Relaxed crystal structures

LuZn3GaO6 (R3m), relaxed in HSE06:
{"group": "R3m", "cell": {"a": 3.339, "c": 41.181}, "sites": [["Lu", "3a", 0, 0, 0], ["Zn", "3a", 0, 0, 0.1363], ["Zn", "3a", 0, 0, 0.2591], ["Zn", "3a", 0, 0, 0.7408], ["Ga", "3a", 0, 0, 0.8643], ["O", "3a", 0, 0, 0.0883], ["O", "3a", 0, 0, 0.1974], ["O", "3a", 0, 0, 0.3065], ["O", "3a", 0, 0, 0.6931], ["O", "3a", 0, 0, 0.8168], ["O", "3a", 0, 0, 0.9115]]}

LuZn3GaO6 (R3m), relaxed in r2SCAN:
{"group": "R3m", "cell": {"a": 3.328, "c": 41.119}, "sites": [["Lu", "3a", 0, 0, 0], ["Zn", "3a", 0, 0, 0.136], ["Zn", "3a", 0, 0, 0.2592], ["Zn", "3a", 0, 0, 0.7408], ["Ga", "3a", 0, 0, 0.8642], ["O", "3a", 0, 0, 0.0881], ["O", "3a", 0, 0, 0.1973], ["O", "3a", 0, 0, 0.3065], ["O", "3a", 0, 0, 0.6932], ["O", "3a", 0, 0, 0.8165], ["O", "3a", 0, 0, 0.9115]]}
